Relaxed surfaces of Ti3Pt7 (C2/m)

Miller indices refer to the conventional cell with roughly a = 14.3 Å, b = 4.0 Å, c = 5.6 Å, beta = 102.0°. A slab's termination, or an adsorbate's site, needn't be the most stable one. Unless it was free, the lattice is the bulk crystal's, which may come from another functional.

A (510) slab (35 Pt and 15 Ti atoms), relaxed in r2SCAN:
50
Lattice="5.5314 0 0 -1.4847 12.0604 0 0 0 23.9028" pbc="T T F"
Pt 4.023 0.813 7.381
Pt -0.098 3.215 7.436
Pt 2.737 3.209 7.427
Pt 1.319 5.674 7.416
Pt 2.764 8.02 7.369
Ti 1.523 10.391 7.375
Pt -1.201 10.548 7.436
Ti 1.266 0.917 7.523
Pt 0.052 8.144 7.451
Ti 4.12 5.678 7.573
Ti 4.071 2.435 9.533
Ti 1.426 7.178 9.462
Pt 1.135 11.993 9.608
Pt 5.401 0.011 9.725
Pt 1.295 2.395 9.713
Pt 2.704 4.778 9.703
Pt 4.149 7.233 9.727
Pt 2.483 9.628 9.673
Ti -0.344 9.669 9.706
Pt -0.031 4.841 9.768
Pt 2.712 1.554 11.923
Ti 1.393 3.956 11.943
Pt 2.442 6.42 11.908
Pt 1.101 8.792 11.866
Pt -0.024 1.625 12.037
Pt 4.167 3.996 11.995
Ti -0.315 6.461 11.96
Pt 3.896 8.862 11.98
Pt -0.204 11.238 11.951
Ti 2.562 11.238 11.951
Pt 1.108 5.576 14.134
Ti 1.421 0.748 14.197
Pt 4.126 0.789 14.23
Pt 2.459 3.184 14.176
Pt 3.905 5.638 14.2
Pt -0.218 8.021 14.19
Pt 1.208 10.405 14.178
Pt 3.989 10.484 14.295
Ti -0.348 3.238 14.441
Ti 2.538 7.981 14.37
Ti 2.489 4.739 16.33
Ti -0.188 9.499 16.379
Ti 5.085 0.026 16.528
Pt 1.025 2.272 16.451
Pt 3.844 2.396 16.533
Pt -0.242 4.742 16.486
Pt 1.176 7.202 16.467
Pt 3.872 7.207 16.476
Pt 2.586 9.603 16.522
Pt 0.794 11.928 16.467

A (11-2) slab (35 Pt and 15 Ti atoms), relaxed in r2SCAN:
50
Lattice="7.3781 0 0 3.2188 9.0765 0 0 0 24.0094" pbc="T T F"
Pt 6.887 2.812 7.446
Ti 6.554 5.501 7.409
Pt 4.76 0.884 7.462
Pt 2.073 1.798 7.493
Pt 1.665 4.486 7.473
Pt 8.57 7.289 7.455
Pt 5.93 8.079 7.545
Ti 4.192 3.503 7.642
Pt 3.957 6.17 7.56
Ti 3.271 9.063 7.603
Ti 7.547 8.547 9.526
Ti 8.441 3.038 9.571
Pt 6.383 1.248 9.718
Pt 5.787 4.046 9.655
Pt 7.859 5.828 9.68
Pt 1.64 0.244 9.823
Pt 3.113 4.843 9.83
Ti 5.158 6.643 9.797
Pt 10.056 7.575 9.764
Pt 3.68 2.076 9.863
Ti 5.341 2.554 11.895
Pt 6.834 7.064 11.895
Pt 8.884 8.897 11.915
Pt 7.874 1.562 12.005
Pt 7.425 4.289 11.952
Ti 9.484 6.1 12.005
Ti 3.029 0.57 12.114
Pt 2.706 3.304 12.094
Pt 4.755 5.137 12.115
Pt 4.165 7.911 12.057
Pt 4.691 1.048 14.147
Pt 6.731 2.879 14.186
Pt 8.912 4.625 14.245
Ti 6.432 5.557 14.212
Pt 8.477 7.357 14.179
Pt 1.988 1.876 14.292
Pt 3.731 6.373 14.329
Ti 7.308 0.086 14.439
Pt 5.802 8.154 14.355
Ti 4.042 3.653 14.483
Ti 8.319 3.137 16.406
Pt 7.633 6.031 16.449
Ti 7.398 8.698 16.368
Pt 6.298 1.326 16.516
Pt 3.611 2.24 16.547
Pt 5.66 4.122 16.465
Pt 9.925 7.715 16.537
Pt 1.484 0.312 16.564
Pt 3.019 4.912 16.554
Ti 5.036 6.7 16.6

A (310) slab (28 Pt and 12 Ti atoms), relaxed in r2SCAN:
40
Lattice="5.5314 0 0 -1.4847 9.1272 0 0 0 26.1975" pbc="T T F"
Ti 2.929 2.011 7.538
Pt 0.287 2.029 7.645
Pt 2.776 8.828 7.934
Pt 0.064 8.855 8.008
Pt 1.374 6.555 8.557
Ti 4.103 6.597 8.732
Pt 2.614 4.155 9.077
Pt -0.158 4.312 9.067
Pt 3.948 1.858 9.822
Ti 1.164 1.98 9.927
Ti 1.417 8.546 10.178
Pt -1.396 8.703 10.444
Pt 2.697 6.287 11.016
Pt -0.043 6.383 11.05
Ti 4.056 4.029 11.402
Pt 1.27 4.019 11.609
Pt 2.603 1.619 12.162
Pt -0.151 1.727 12.243
Pt 2.447 8.447 12.757
Ti -0.306 8.539 12.79
Ti 1.384 6.076 13.408
Pt 4.162 6.168 13.44
Pt 2.713 3.76 13.955
Pt -0.041 3.869 14.035
Pt 1.292 1.468 14.589
Ti 4.038 1.458 14.796
Pt 1.121 8.232 15.147
Pt 3.911 8.328 15.182
Pt 2.473 5.912 15.753
Ti -0.339 6.069 16.02
Ti 1.398 3.508 16.27
Pt 4.146 3.629 16.376
Pt 2.72 1.176 17.13
Pt -0.052 1.333 17.12
Ti 2.506 8.017 17.466
Pt -0.297 8.06 17.641
Pt 1.013 5.76 18.189
Pt 3.833 5.787 18.263
Pt 2.275 3.459 18.553
Ti -0.367 3.476 18.66

A (100) slab (14 Pt and 6 Ti atoms), relaxed in r2SCAN with the first 8 atoms held:
20
Lattice="3.9417 0 0 0 5.5314 0 0 0 27.2628" pbc="T T F"
Pt 1.971 3.967 11.503
Ti 1.971 1.166 11.589
Pt 0 2.625 12.844
Pt 0 5.413 12.96
Pt 1.971 1.281 14.303
Ti 1.971 4.047 14.303
Pt 0 2.681 15.647
Pt 0 5.468 15.763
Pt 0 2.71 7.505
Ti 0 0 7.638
Pt 1.971 4.166 8.503
Pt 1.971 1.365 8.688
Ti 0 2.886 10.046
Pt 0 0.089 10.171
Pt 1.971 4.096 17.021
Ti 1.971 1.325 17.085
Pt 0 2.454 18.358
Ti 0 5.077 18.76
Pt 1.971 0.99 19.614
Pt 1.971 3.828 19.823
